Relaxed structures: amorphous SiO2/HfO2 with an oxide layer of 75% La and 25% Be

Each slab has the added oxide between SiO2 below and HfO2 above. Learned potentials melted, quenched and relaxed it. DFT then relaxed only its middle, for up to 12 steps.

A slab (Be2Hf24La6O107Si24), relaxed in r2SCAN:
163
Lattice="10.5 0 0 0 10.5 0 0 0 29" pbc="T T F"
O 4.816 9.271 5.246
O 5.303 1.534 5.372
O 2.946 6.941 5.469
O 7.318 10.379 5.457
O 1.127 8.597 5.56
O 5.71 4.229 5.673
Si 5.718 0.02 5.819
O 1.994 0.681 5.889
O 0.053 6.23 6.036
O 5.503 6.865 5.954
Si 4.252 7.87 5.962
O 3.381 3.003 6.22
O 7.854 5.862 6.172
Si 1.434 7.113 6.155
O 9.991 10.393 6.163
O 0.699 2.908 6.329
Si 5.011 2.874 6.254
O 8.59 2.023 6.447
Si 1.025 9.971 6.388
Si 8.499 0.38 6.469
Si 6.28 5.552 6.46
Si 2.096 2.129 6.645
Si 9.253 5.872 7.004
Si 9.8 2.844 7.176
O 5.594 0.103 7.443
O 3.852 8.416 7.428
O 9.397 4.352 7.543
O 5.571 2.79 7.799
O 1.685 7.072 7.774
O 1.512 9.627 7.918
O 8.112 10.235 7.912
O 6.005 5.307 8.061
O 2.183 1.842 8.25
O 9.069 6.907 8.267
Si 2.499 8.381 8.31
O 10.091 1.973 8.513
Si 6.66 10.375 8.624
Si 5.738 3.947 8.937
Si 0.945 1.803 9.396
O 6.383 9.12 9.642
O 6.542 1.115 9.664
O 4.381 3.956 9.724
O 7.068 3.596 9.825
Si 8.87 6.891 9.86
O 2.884 8.286 9.858
O 7.449 6.192 10.171
O 1.302 3.102 10.318
O 1.226 0.572 10.389
La 3.785 1.966 10.416
O 8.729 8.406 10.494
O 10.096 6.141 10.557
Si 6.922 2.29 10.751
Si 7.238 8.808 11.007
Si 2.513 7.994 11.428
Si 6.738 6.065 11.632
O 8.197 1.934 11.678
O 5.655 2.354 11.735
O 5.203 5.646 11.731
O 1.889 6.507 11.661
O 1.33 9.033 11.806
Si 1.396 3.225 11.984
Si 0.38 6.017 11.968
O 7.178 10.075 12.016
Si 1.586 0.158 12.115
O 3.205 0.361 12.09
O 6.702 7.686 12.052
O 2.94 3.311 12.351
O 0.408 4.433 12.391
O 3.822 8.015 12.388
O 0.768 1.783 12.498
O 7.654 5.182 12.594
Be 4.498 6.623 12.741
Si 7.785 0.845 12.837
O 10.119 6.717 13.201
O 9.145 0.475 13.608
Be 0.102 1.128 13.824
La 5.151 3.786 13.8
La 4.728 10.106 13.81
O 1.167 10.398 13.786
O 6.676 1.208 13.948
O 4.778 6.124 14.157
Hf 8.832 5.219 14.277
La 9.709 8.704 14.663
O 3.509 1.039 14.876
O 7.492 3.863 14.905
O 8.249 6.861 15.139
O 10.396 4.406 15.217
O 0.173 1.701 15.277
Hf 1.839 0.726 15.782
La 8.316 1.899 15.821
La 5.988 7.014 15.846
O 4.427 3.708 16.007
O 4.614 9.077 16.01
O 8.014 9.703 15.996
O 0.777 9.415 16.256
O 2.169 2.543 16.964
Hf 0.456 4.085 17.043
Si 3.489 3.561 17.261
O 9.375 3.059 17.541
O 10.151 5.793 17.545
O 5.947 5.7 17.569
O 6.079 0.561 17.703
O 2.566 4.889 17.7
O 2.514 0.054 17.762
O 9.486 0.5 17.91
Hf 4.451 9.549 17.923
Hf 7.761 9.753 17.959
Hf 0.496 9.468 18.239
O 6.285 8.406 18.314
O 9.202 8.428 18.501
O 4.122 2.765 18.61
O 3.867 7.795 18.665
O 1.11 7.795 19.036
Hf 5.928 6.58 19.239
Hf 9.702 6.586 19.245
Hf 2.39 1.559 19.278
Hf 9.373 1.978 19.305
O 0.802 2.732 19.251
O 7.552 2.867 19.346
Hf 2.55 6.332 19.262
Hf 5.989 1.738 19.354
O 4.285 0.331 19.742
O 7.815 5.924 19.742
O 0.879 0.196 19.805
O 7.682 0.337 19.786
O 0.796 5.437 19.887
O 4.304 5.488 19.868
O 2.535 1.492 21.433
O 6.031 1.488 21.434
O 9.535 1.487 21.439
O 2.537 6.742 21.44
O 6.032 6.738 21.443
O 9.532 6.737 21.443
O 2.53 4.215 21.635
O 6.031 4.214 21.634
O 9.536 4.211 21.634
O 2.531 9.466 21.638
O 6.033 9.461 21.633
O 9.532 9.462 21.63
Hf 0.781 0.078 21.919
Hf 4.284 0.076 21.921
Hf 7.782 0.077 21.92
Hf 0.782 5.326 21.927
Hf 4.281 5.328 21.928
Hf 7.784 5.327 21.925
Hf 2.532 2.739 23.02
Hf 6.03 2.74 23.018
Hf 9.533 2.741 23.021
Hf 2.532 7.992 23.024
Hf 6.033 7.989 23.025
Hf 9.533 7.994 23.022
O 0.79 1.446 23.393
O 4.284 1.446 23.392
O 7.775 1.449 23.39
O 4.278 3.886 23.448
O 7.784 3.888 23.445
O 0.788 6.698 23.397
O 4.283 6.695 23.402
O 7.784 6.697 23.398
O 0.778 9.139 23.447
O 4.284 9.135 23.446
O 7.783 9.139 23.446
O 0.78 3.886 23.453

A slab (Be2Hf24La6O107Si24), relaxed in r2SCAN:
163
Lattice="10.5 0 0 0 10.5 0 0 0 29" pbc="T T F"
O 3.835 1.949 5.229
O 5.42 7.312 5.228
O 4.566 9.791 5.311
O 7.179 9.641 5.389
O 4.214 4.76 5.476
O 2.009 0.063 5.662
O 0.617 8.298 5.719
O 9.753 10.49 5.721
O 2.869 7.014 5.767
Si 5.799 8.831 5.794
Si 3.579 0.453 5.872
O 0.619 5.64 5.855
Si 4.319 6.324 5.971
O 7.817 1.751 6.078
Si 3.627 3.347 6.075
Si 8.202 0.136 6.201
Si 0.658 9.84 6.217
O 2.006 3.444 6.253
Si 1.352 7.005 6.315
O 9.778 3.491 6.363
Si 0.667 4.243 6.685
Si 8.435 2.931 7.063
O 3.978 0.544 7.45
O 5.976 8.555 7.387
O 4.425 3.103 7.471
O 7.401 4.099 7.586
O 4.625 6.351 7.574
O 0.725 9.852 7.826
O 8.092 10.269 7.796
O 1.272 7.04 7.949
Si 4.677 1.736 8.309
O 0.771 4.534 8.284
O 8.822 2.155 8.43
Si 5.634 7.336 8.4
O 6.238 1.427 8.633
Si 7.788 0.97 8.844
O 6.863 6.361 8.85
Si 1.173 8.506 8.799
Si 7.266 4.814 9.031
Si 10.229 3.848 9.359
O 3.708 1.78 9.575
O 8.874 4.654 9.605
O 2.541 8.733 9.628
O 5.056 8.079 9.69
O 6.119 4.025 9.809
O 10.493 8.293 9.883
O 0.415 2.771 10.247
O 7.946 0.899 10.423
Si 3.853 8.638 10.628
O 0.24 0.148 10.884
Si 3.787 1.297 11.111
Si 10.086 9.196 11.166
O 4.113 10.18 11.158
Si 5.809 3.707 11.412
Si 0.689 1.61 11.468
O 8.489 8.93 11.488
O 2.307 1.555 11.735
O 4.867 2.372 11.688
Be 7.592 1.626 11.767
O 3.717 7.501 11.785
O 7.275 3.224 11.864
O 5.112 5.098 11.867
O 10.444 2.079 12.741
Si 4.586 6.419 12.742
O 10.488 8.563 12.676
Si 8.838 8.397 13.009
O 7.644 1.183 13.22
O 5.837 7.298 13.29
O 8.401 6.935 13.488
O 3.692 5.83 13.931
La 8.645 3.565 13.966
O 0.177 4.456 14.199
O 8.453 9.433 14.181
O 5.781 10.053 14.237
O 6.675 5.104 14.304
Si 6.951 6.679 14.344
Si 7.256 0.117 14.364
La 1.466 2.399 14.831
O 4.098 2.252 14.858
La 1.52 6.016 14.966
O 9.76 1.744 15.389
La 4.844 4.176 15.652
O 7.058 7.352 15.788
La 4.507 0.317 15.935
O 7.46 0.668 15.903
La 10.378 9.789 15.912
O 1.944 0.425 16.028
O 7.621 3.385 16.044
O 2.37 4.146 16.023
O 1.304 7.911 16.109
Be 8.464 2.007 16.242
O 8.575 9.197 17.649
O 5.952 5.457 17.667
O 3.309 5.916 17.693
O 5.97 9.368 17.748
O 8.613 2.041 17.834
O 6.002 2.1 17.787
O 3.373 2.241 17.769
O 0.845 2.323 17.849
O 0.792 5.731 17.802
O 8.496 5.721 17.75
O 3.282 9.317 17.767
Hf 7.344 7.427 17.862
Hf 7.423 3.952 18.043
O 0.722 9.461 18.032
Hf 2.105 4.053 18.101
Hf 2.054 7.575 18.079
Hf 7.335 0.409 18.189
Hf 2.106 0.602 18.213
Hf 9.931 5.729 19.308
Hf 4.699 5.788 19.278
Hf 4.676 9.235 19.339
Hf 10.002 2.223 19.378
Hf 4.731 2.276 19.36
Hf 9.836 9.176 19.44
O 8.858 3.952 19.504
O 3.594 4.059 19.499
O 8.765 7.465 19.481
O 8.803 0.41 19.642
O 3.608 0.511 19.612
O 6.108 7.444 19.584
O 3.555 7.534 19.585
O 6.121 0.476 19.825
O 6.136 3.941 19.766
O 0.855 4.016 19.805
O 0.819 7.498 19.756
O 0.877 0.626 19.861
O 10.22 2.241 21.471
O 4.965 2.257 21.47
O 4.968 5.747 21.47
O 10.223 5.744 21.472
O 4.967 9.244 21.463
O 10.216 9.25 21.466
O 2.244 2.251 21.669
O 7.493 2.25 21.665
O 2.247 5.748 21.666
O 7.499 5.745 21.659
O 2.244 9.249 21.658
O 7.49 9.246 21.669
Hf 1.131 7.499 21.95
Hf 1.129 0.498 21.952
Hf 6.381 0.499 21.951
Hf 1.131 3.999 21.957
Hf 6.377 3.999 21.955
Hf 6.38 7.494 21.951
Hf 3.715 9.248 23.046
Hf 8.965 2.246 23.053
Hf 3.715 2.25 23.056
Hf 3.716 5.749 23.055
Hf 8.964 5.745 23.053
Hf 8.967 9.245 23.051
O 5.007 0.5 23.418
O 10.258 0.494 23.425
O 5.009 4.002 23.43
O 10.258 3.994 23.427
O 5.008 7.499 23.422
O 10.258 7.501 23.419
O 2.567 0.497 23.477
O 7.818 0.499 23.479
O 2.567 4.002 23.486
O 7.817 3.999 23.481
O 2.568 7.502 23.476
O 7.818 7.492 23.479

A slab (Be2Hf24La6O107Si24), relaxed in r2SCAN:
163
Lattice="10.5 0 0 0 10.5 0 0 0 29" pbc="T T F"
O 3.696 0.195 5.207
O 1.957 2.213 5.245
O 0.95 10.071 5.294
O 6.264 9.827 5.407
O 7.103 7.134 5.58
O 8.821 9.131 5.59
Si 2.177 0.62 5.667
O 6.562 4.452 5.675
O 9.173 5.46 5.671
O 1.336 4.87 5.761
O 0.394 7.495 5.922
O 3.919 3.954 6.02
Si 7.304 8.705 6.035
Si 5.102 0.3 6.064
Si 2.313 3.588 6.111
Si 7.601 5.665 6.117
Si 10.387 9.056 6.078
O 5.554 1.892 6.183
Si 0.138 5.901 6.272
Si 5.445 3.518 6.478
O 2.238 0.575 7.276
O 4.855 10.169 7.548
O 6.982 8.707 7.649
O 10.259 9.547 7.621
O 2.057 3.175 7.659
O 7.612 5.646 7.74
O 0.058 5.784 7.886
O 5.776 3.847 8.067
Si 1.889 1.726 8.343
Si 5.565 8.991 8.413
O 4.657 7.613 8.453
O 0.335 1.472 8.739
Si 6.919 4.729 8.871
O 1.982 7.22 8.927
Si 10.296 10.442 8.949
Si 0.568 6.49 9.238
O 7.993 3.579 9.436
Si 3.505 6.882 9.427
O 3.734 5.296 9.486
O 2.796 1.517 9.673
O 9.934 7.496 9.794
O 1.195 9.92 9.782
O 5.636 9.642 9.896
O 9.155 10.028 9.99
O 6.447 5.53 10.154
O 0.786 5.361 10.429
Si 2.148 0.382 10.649
Si 9.451 8.631 10.869
Si 8.268 3.386 11.006
O 3.587 7.274 11.042
Si 4.986 10.048 11.303
O 9.318 2.174 11.351
La 4.728 5.137 11.442
O 7.944 8.259 11.352
O 3.328 10.014 11.383
O 8.978 4.716 11.615
O 5.345 1.061 11.733
O 1.338 1.161 11.803
O 6.859 3.164 11.789
Si 0.049 4.973 11.808
O 0.031 8.75 12.047
Si 0.087 2.013 12.355
O 5.544 8.996 12.393
O 0.685 3.581 12.535
Si 5.888 2.236 12.716
Si 7.033 8.375 12.662
La 1.996 7.915 12.833
O 0.343 6.014 12.988
O 4.703 3.241 13.197
O 6.777 6.852 13.225
O 10.222 1.306 13.739
O 7.726 9.234 13.795
O 6.637 1.595 13.974
O 2.798 5.513 13.961
Hf 0.986 4.831 14.627
O 7.361 4.826 14.768
Si 6.986 6.379 14.773
O 2.374 8.983 14.898
O 9.962 3.58 15.022
Be 8.234 9.133 15.147
La 4.378 4.545 15.222
Be 8.495 4.039 15.542
O 5.563 6.595 15.501
O 8.244 7.324 15.529
La 3.191 0.546 15.617
Hf 9.883 1.539 15.657
O 0.236 6.387 15.659
Hf 6.655 1.122 15.869
O 8.498 10.472 15.906
O 5.409 10.128 15.98
O 2.026 3.718 16.109
O 5.037 2.458 16.235
O 0.944 0.57 16.31
O 8.088 2.647 16.262
Si 9.335 6.458 16.514
O 8.815 4.98 16.877
La 1.325 8.572 17.029
La 5.04 8.196 17.364
O 3.184 9.746 17.616
O 3 6.94 17.65
O 9.826 7.292 17.804
O 10.155 2.283 17.94
O 6.905 7.114 17.939
O 6.703 1.559 18.038
O 3.14 1.732 17.965
Hf 1.631 3.189 18.11
Hf 4.936 2.816 18.276
Hf 8.239 3.258 18.297
O 6.373 4.22 18.491
O 3.511 4.217 18.591
O 1.056 4.902 18.921
O 1.218 10.031 19.267
O 8.571 10.099 19.264
Hf 3.148 0.286 19.386
Hf 2.975 6.04 19.378
O 5.088 9.83 19.387
Hf 10.182 0.755 19.536
O 8.675 4.794 19.492
Hf 6.843 6.037 19.474
Hf 6.784 0.351 19.647
Hf 10.099 6.249 19.575
O 4.869 6.768 19.837
O 1.428 2.06 19.946
O 4.911 1.851 20.012
O 8.38 2.064 19.998
O 1.393 7.219 20.013
O 8.405 7.248 20.119
O 3.152 0.768 21.647
O 6.657 0.769 21.647
O 10.155 0.768 21.648
O 3.16 6.019 21.647
O 6.662 6.019 21.644
O 10.157 6.018 21.646
O 3.161 3.296 21.847
O 6.663 3.297 21.844
O 10.16 3.296 21.845
O 3.16 8.547 21.841
O 6.658 8.546 21.839
O 10.16 8.546 21.842
Hf 1.409 2.184 22.133
Hf 4.912 2.186 22.132
Hf 8.41 2.184 22.133
Hf 1.41 7.435 22.129
Hf 4.909 7.435 22.127
Hf 8.409 7.434 22.126
Hf 3.161 4.77 23.234
Hf 6.663 4.774 23.232
Hf 10.16 4.77 23.233
Hf 3.158 10.022 23.232
Hf 6.658 10.019 23.231
Hf 10.158 10.021 23.232
O 1.407 0.816 23.606
O 4.906 0.817 23.604
O 8.408 0.817 23.608
O 1.411 6.066 23.602
O 4.912 6.067 23.601
O 8.409 6.07 23.605
O 1.409 3.624 23.661
O 4.913 3.626 23.658
O 8.411 3.627 23.658
O 1.409 8.875 23.654
O 4.909 8.875 23.655
O 8.407 8.876 23.651

A slab (Be2Hf24La6O107Si24), relaxed in r2SCAN:
163
Lattice="10.5 0 0 0 10.5 0 0 0 29" pbc="T T F"
O 6.327 1.685 5.242
O 8.274 3.358 5.161
O 5.627 4.313 5.476
O 10.084 5.055 5.57
O 4.597 10.316 5.602
O 1.891 0.118 5.701
Si 6.782 3.162 5.733
O 0.167 2.249 5.875
Si 9.652 3.538 6.017
O 1.067 7.062 6.023
O 9.02 7.674 6.042
O 9.786 10.264 6.002
O 7.184 9.766 6.104
Si 5.993 0.391 6.17
O 3.271 8.268 6.242
O 3.303 5.57 6.317
Si 3.222 9.884 6.322
Si 0.534 0.724 6.404
Si 10.114 6.482 6.38
Si 8.67 9.215 6.533
Si 4.653 4.762 6.742
Si 2.508 6.942 6.734
O 6.888 3.154 7.361
O 4.352 3.371 7.578
O 9.363 3.619 7.6
O 5.704 0.952 7.694
O 5.41 5.811 7.708
O 3.261 10.345 7.874
O 0.81 0.624 8.034
O 9.987 6.098 7.972
Si 5.638 2.513 8.167
O 8.748 9.251 8.154
O 2.224 7.022 8.327
Si 9.175 4.836 8.639
O 6.569 7.898 8.652
Si 2.168 0.381 8.924
O 7.698 5.417 8.903
Si 6.348 6.304 8.908
Si 7.669 8.923 9.326
O 2.559 1.805 9.525
O 5.854 2.69 9.789
Si 1.781 6.833 9.872
O 9.622 4.178 10.029
O 7.277 10.298 9.998
O 2.297 9.805 10.111
O 1.456 5.299 10.22
O 5.689 6.179 10.375
O 0.493 7.706 10.379
O 8.381 7.894 10.412
La 8.842 1.418 10.561
O 3.029 7.389 10.747
Si 2.472 2.336 11.06
O 3.681 3.442 11.137
Si 0.367 4.459 11.095
O 10.112 10.162 11.109
O 0.985 2.953 11.217
Si 5.227 2.961 11.318
Si 2.883 8.902 11.326
Si 0.231 8.793 11.572
Si 6.098 5.806 11.878
O 4.348 9.214 11.926
O 5.992 4.224 12.039
Si 8.166 7.718 11.976
O 2.723 1.228 12.161
O 5.308 1.704 12.318
O 7.641 6.209 12.305
O 10.299 4.989 12.444
O 1.641 8.899 12.4
O 6.99 8.727 12.455
O 8.364 2 12.556
O 9.598 8.111 12.725
O 5.223 6.809 12.881
Si 5.428 8.483 12.888
Be 3.929 1.433 13.062
La 8.982 3.798 14.045
La 7.074 0.877 14.19
O 0.528 1.995 14.287
O 5.351 9.117 14.318
Be 9.762 8.592 14.383
O 3.712 1.649 14.573
O 3.105 4.526 14.56
O 6.494 3.123 14.801
O 9.204 9.931 14.772
Hf 2.15 2.928 15.166
O 10.33 4.904 15.376
La 4.375 6.174 15.402
O 0.026 7.756 15.413
O 2.721 7.862 15.371
Hf 10.331 0.846 15.762
La 4.05 9.96 16.048
O 8.714 1.922 16.055
O 5.906 0.845 16.18
Si 1.402 8.178 16.167
Hf 5.199 2.72 16.284
O 1.485 9.782 16.591
O 0.786 2.416 16.773
O 3.216 2.652 16.842
O 5.077 7.86 16.886
O 5.286 4.694 16.971
Hf 10.245 5.849 17.048
O 1.274 7.421 17.606
O 8.876 4.34 17.71
O 8.645 6.974 17.652
O 1.454 4.806 17.795
O 10.039 0.494 17.9
Hf 8.977 2.292 18.142
O 4.671 10.041 18.273
O 5.259 2.471 18.401
La 8.531 9.226 18.398
Hf 1.796 2.777 18.479
O 7.544 1.029 18.786
Hf 4.982 7.921 18.816
O 3.79 6.24 18.91
Hf 1.54 9.776 18.941
O 2.401 0.993 19.008
Hf 5.124 4.582 18.974
O 6.361 6.342 19.131
Hf 8.239 5.553 19.205
Hf 5.659 0.768 19.339
Hf 1.802 5.951 19.342
O 10.278 5.992 19.389
O 10.433 2.903 19.459
O 3.186 3.859 19.602
O 7.005 3.86 19.611
O 3.054 8.613 19.575
O 10.412 8.905 19.636
O 6.601 9.02 19.618
O 1.558 4.93 21.223
O 5.059 4.934 21.224
O 8.55 4.935 21.225
O 1.558 10.179 21.218
O 5.059 10.183 21.22
O 8.549 10.183 21.22
O 1.561 2.404 21.414
O 5.063 2.406 21.42
O 8.561 2.407 21.418
O 1.56 7.653 21.416
O 5.061 7.655 21.42
O 8.559 7.656 21.418
Hf 3.311 3.519 21.705
Hf 6.811 3.524 21.709
Hf 10.311 3.519 21.706
Hf 3.312 8.768 21.703
Hf 6.81 8.773 21.706
Hf 10.311 8.767 21.702
Hf 1.561 0.932 22.801
Hf 5.062 0.933 22.805
Hf 8.56 0.934 22.804
Hf 1.561 6.182 22.806
Hf 5.061 6.184 22.809
Hf 8.559 6.185 22.809
O 3.31 2.079 23.231
O 6.812 2.081 23.232
O 10.312 2.079 23.23
O 3.311 4.888 23.179
O 6.808 4.89 23.187
O 10.309 4.889 23.177
O 3.31 7.33 23.233
O 6.812 7.332 23.234
O 10.311 7.33 23.231
O 3.31 10.137 23.174
O 6.809 10.139 23.181
O 10.308 10.138 23.171

A slab (Be2Hf24La6O107Si24), relaxed in r2SCAN:
163
Lattice="10.5 0 0 0 10.5 0 0 0 30" pbc="T T F"
O 10.432 10.447 5.469
O 2.629 0.649 5.57
O 0.204 5.222 5.567
O 7.85 9.579 5.592
O 0.784 2.546 5.747
O 2.8 4.302 5.687
O 5.471 4.987 5.799
O 8.093 5.905 5.758
O 9.876 7.841 5.92
O 6.049 7.687 5.951
O 5.212 10.276 5.966
Si 1.084 0.961 6.051
Si 1.238 4.073 6.148
Si 9.383 9.387 6.162
O 4.524 2.376 6.282
Si 6.55 6.152 6.265
Si 9.622 6.257 6.268
Si 4.026 0.804 6.438
Si 4.257 4.004 6.382
Si 6.425 9.243 6.35
O 1.032 0.646 7.638
O 1.184 4.244 7.76
O 9.28 9.691 7.767
O 4.113 4.438 7.939
O 6.723 6.075 7.86
O 9.85 6.064 7.886
O 3.598 0.367 7.972
O 6.734 9.429 7.952
O 4.147 7.321 8.481
Si 8.024 10.09 8.716
Si 2.177 0.593 8.761
O 7.815 1.216 8.806
Si 0.467 5.274 8.78
Si 5.564 6.63 8.989
O 5.628 2.714 9.086
O 1.619 6.523 9.085
O 2.179 9.33 9.195
Si 2.719 7.758 9.317
Si 4.656 3.94 9.351
O 8.013 3.725 9.619
Si 7.119 2.384 9.719
O 1.903 1.619 9.932
O 5.279 5.294 9.95
O 10.354 4.735 10.134
O 6.227 7.561 10.124
O 8.345 9.529 10.185
O 3.623 3.484 10.513
Si 8.829 4.598 10.746
O 3.306 7.556 10.835
O 8.147 6.056 10.943
Si 2.775 2.22 11.174
O 6.893 2.065 11.294
Si 6.897 6.937 11.48
O 3.765 1.021 11.603
Si 8.503 9.366 11.786
O 8.955 3.832 12.111
O 2.021 2.97 12.34
Si 3.176 8.179 12.314
O 7.416 8.271 12.281
O 9.949 8.874 12.28
O 1.925 9.166 12.345
O 8.275 0.275 12.52
O 5.938 6.239 12.571
Si 7.184 1.44 12.791
La 4.02 4.867 12.764
O 4.412 9.174 12.769
Si 4.276 0.307 12.994
O 5.763 0.837 13.234
O 3.075 6.907 13.29
Si 0.622 9.421 13.262
O 0.596 0.525 13.561
La 10.446 3.099 13.572
O 7.78 2.271 14.029
O 3.315 0.756 14.192
Be 1.825 0.996 14.403
O 0.235 5.38 14.393
O 3.516 4.064 14.735
O 0.742 8.666 14.683
La 6.131 7.674 14.794
O 8.481 7.618 15.02
O 7.286 4.825 15.215
O 1.477 2.102 15.403
Hf 9.027 5.746 15.354
La 1.94 6.649 15.487
O 5.68 9.752 15.576
O 9.505 3.483 15.806
O 4.214 6.83 15.816
O 5.634 1.975 15.951
Hf 7.492 2.955 15.999
Hf 3.488 2.704 16.175
Si 5.263 0.453 16.52
La 9.779 8.998 16.598
O 3.728 0.727 17.007
Hf 0.127 2.351 17.082
O 8.502 1.443 17.187
O 9.368 6.284 17.233
O 6.507 6.872 17.171
O 2.058 3.104 17.525
O 4.643 4.02 17.484
O 1.105 7.977 17.482
Hf 4.581 6.079 17.601
O 0.582 0.484 17.656
O 2.495 5.748 17.67
O 7.376 4.015 17.916
O 5.983 0.267 17.981
Hf 7.75 5.884 18.387
O 10.279 3.466 18.71
O 9.206 9.526 18.844
Hf 7.703 0.403 19.065
Hf 1.936 7.12 19.055
O 3.935 7.536 19.078
Hf 5.52 3.673 19.442
Hf 2.318 3.757 19.37
O 5.909 5.785 19.359
La 4.241 0.035 19.608
Hf 0.312 0.094 19.575
O 4.025 2.367 19.589
O 6.986 2.272 19.826
O 3.799 5.053 19.878
O 1.6 9.033 20.049
O 1.551 1.802 20.069
Hf 8.912 3.299 20.131
O 1.261 5.429 20.059
O 6.687 9.506 20.149
O 9.239 1.268 20.153
Be 4.683 6.475 20.151
O 8.143 5.196 20.351
O 5.269 7.118 21.507
O 10.472 3.576 21.615
O 5.394 3.893 21.63
O 0.191 0.018 21.794
O 0.171 7.142 21.84
O 2.614 7.166 21.801
O 2.631 0.048 21.947
O 5.426 0.201 21.858
O 2.691 3.704 21.861
Hf 1.791 1.912 22.088
Hf 1.585 5.367 22.107
Hf 6.618 8.861 22.094
O 7.886 3.405 22.151
Hf 1.503 8.863 22.171
Hf 6.827 5.231 22.278
O 7.862 7.257 22.322
O 7.937 10.273 22.746
Hf 6.738 1.71 23.236
Hf 4.101 7.139 23.216
Hf 9.465 3.591 23.334
Hf 4.221 3.84 23.37
Hf 9.523 6.932 23.372
Hf 9.698 0.253 23.467
O 3.377 1.917 23.539
Hf 4.153 10.453 23.468
O 0.462 1.916 23.614
O 0.271 5.343 23.676
O 2.958 5.457 23.705
O 5.45 5.669 23.652
O 5.396 8.676 23.664
O 8.331 5.283 23.795
O 2.847 8.8 23.777
O 10.37 8.827 23.82
O 8.549 1.863 24.176
O 5.909 3.196 24.156
O 5.679 0.643 24.476

A slab (Be2Hf24La6O107Si24), relaxed in r2SCAN:
163
Lattice="10.5 0 0 0 10.5 0 0 0 29" pbc="T T F"
O 8.019 7.15 5.199
O 6.321 9.27 5.304
O 5.318 6.712 5.45
O 4.869 4.063 5.591
O 8.17 0.663 5.654
O 5.598 1.404 5.826
O 0.346 6.641 5.846
Si 6.573 7.713 5.777
O 3.066 2.214 6.004
Si 6.651 0.181 6.091
O 2.818 5.676 6.097
O 0.367 1.914 6.242
Si 4.449 5.534 6.191
Si 9.285 6.987 6.237
Si 4.62 2.615 6.324
O 8.524 3.012 6.423
Si 9.27 1.555 6.519
O 1.88 10.378 6.569
Si 1.857 1.486 6.801
Si 1.638 6.504 6.848
O 9.398 8.479 6.89
O 8.886 5.684 7.12
O 2.342 7.92 7.168
O 6.735 7.722 7.397
Si 8.494 4.187 7.536
O 6.513 10.289 7.689
O 9.37 0.597 7.842
O 4.791 5.529 7.787
Si 1.972 9.331 7.803
O 4.869 2.918 7.925
Si 9.541 9.507 8.146
O 7.057 4.287 8.236
O 1.124 5.967 8.314
O 2.27 1.735 8.389
Si 6.81 8.898 8.507
O 9.59 3.572 8.564
Si 5.484 4.293 8.581
O 0.569 9.319 8.639
O 3.149 9.835 8.795
O 8.327 9.052 9.124
Si 2.945 0.791 9.541
O 5.872 8.543 9.739
Si 1.386 5.551 9.876
O 4.412 1.319 10.033
O 2.977 5.682 10.025
Si 9.773 3.586 10.15
O 5.331 4.617 10.16
O 0.866 4.033 10.325
O 8.84 4.828 10.702
O 2.01 0.795 10.846
O 9.342 2.246 10.904
Si 4.257 5.523 10.976
O 0.704 6.472 11.033
Si 5.471 8.469 11.285
Si 5.044 0.923 11.478
O 4.729 7.016 11.482
O 6.607 1.35 11.604
Be 7.966 2.15 11.623
O 4.641 9.811 11.646
O 3.798 4.564 12.214
Si 8.344 4.909 12.242
O 6.698 8.585 12.355
O 7.181 5.932 12.608
O 4.281 1.678 12.702
La 1.918 1.957 12.659
O 7.862 3.397 12.652
Si 0.508 6.419 12.657
O 9.753 5.343 13.09
O 0.31 7.875 13.226
O 8.449 0.043 13.289
O 1.802 5.73 13.407
Si 7.258 9.469 13.615
Si 3.215 4.973 13.703
O 0.281 1.015 14.08
La 6.124 2.486 14.113
O 4.437 5.839 14.298
O 6.111 10.381 14.323
Hf 6.351 6.426 14.402
O 2.855 3.597 14.488
Si 9.254 0.756 14.555
O 7.699 8.238 14.613
La 0.923 9.069 15.015
O 8.525 2.094 15.106
O 7.128 4.846 15.13
O 2.75 0.294 15.234
La 9.285 4.454 15.678
O 9.306 10.046 15.666
La 4.5 9.463 15.78
O 2.73 7.76 15.857
Be 8.614 8.573 15.947
O 5.811 7.435 16.119
O 9.834 7.484 16.114
O 5.309 2.533 16.256
La 2.596 2.149 16.519
O 0.327 3.139 16.852
O 7.974 8.445 17.548
O 4.727 0.483 17.646
O 8.037 3.226 17.627
Hf 2.725 6.958 17.606
O 0.81 0.641 17.671
O 0.917 5.76 17.675
O 4.468 5.752 17.748
O 7.945 0.686 17.759
Hf 6.305 1.916 17.835
O 8.059 5.901 17.803
Hf 9.671 1.876 17.956
Hf 6.256 7.131 18.017
Hf 9.813 7.223 18.097
O 1.279 8.278 18.241
O 4.133 8.327 18.173
O 2.737 3.449 18.774
O 6.009 3.369 19.182
Hf 7.952 9.778 19.222
Hf 1.016 4.512 19.252
Hf 7.978 4.507 19.252
Hf 4.362 4.57 19.311
Hf 4.589 9.906 19.319
Hf 0.891 9.953 19.264
O 9.843 3.331 19.398
O 6.282 8.615 19.429
O 9.658 8.691 19.476
O 2.739 0.217 19.75
O 6.242 0.668 19.742
O 9.695 0.682 19.733
O 6.251 5.833 19.733
O 9.745 5.844 19.745
O 2.675 5.873 19.762
O 0.973 4.686 21.408
O 4.469 4.688 21.411
O 7.978 4.69 21.411
O 0.969 9.937 21.403
O 4.479 9.938 21.404
O 7.973 9.94 21.404
O 0.977 1.965 21.591
O 4.472 1.966 21.597
O 7.975 1.965 21.597
O 0.975 7.212 21.601
O 4.474 7.214 21.599
O 7.972 7.214 21.599
Hf 2.724 0.848 21.882
Hf 6.223 0.849 21.885
Hf 9.725 0.846 21.884
Hf 2.723 6.095 21.894
Hf 6.222 6.098 21.891
Hf 9.723 6.096 21.893
Hf 0.976 3.43 22.989
Hf 4.473 3.431 22.992
Hf 7.976 3.431 22.99
Hf 0.973 8.681 22.988
Hf 4.474 8.682 22.988
Hf 7.973 8.685 22.988
O 2.723 2.278 23.417
O 6.223 2.284 23.413
O 9.727 2.281 23.41
O 2.719 4.721 23.367
O 6.224 4.724 23.362
O 9.728 4.724 23.368
O 2.726 7.532 23.419
O 6.222 7.535 23.417
O 9.722 7.534 23.416
O 2.721 9.972 23.35
O 6.226 9.977 23.36
O 9.723 9.975 23.359
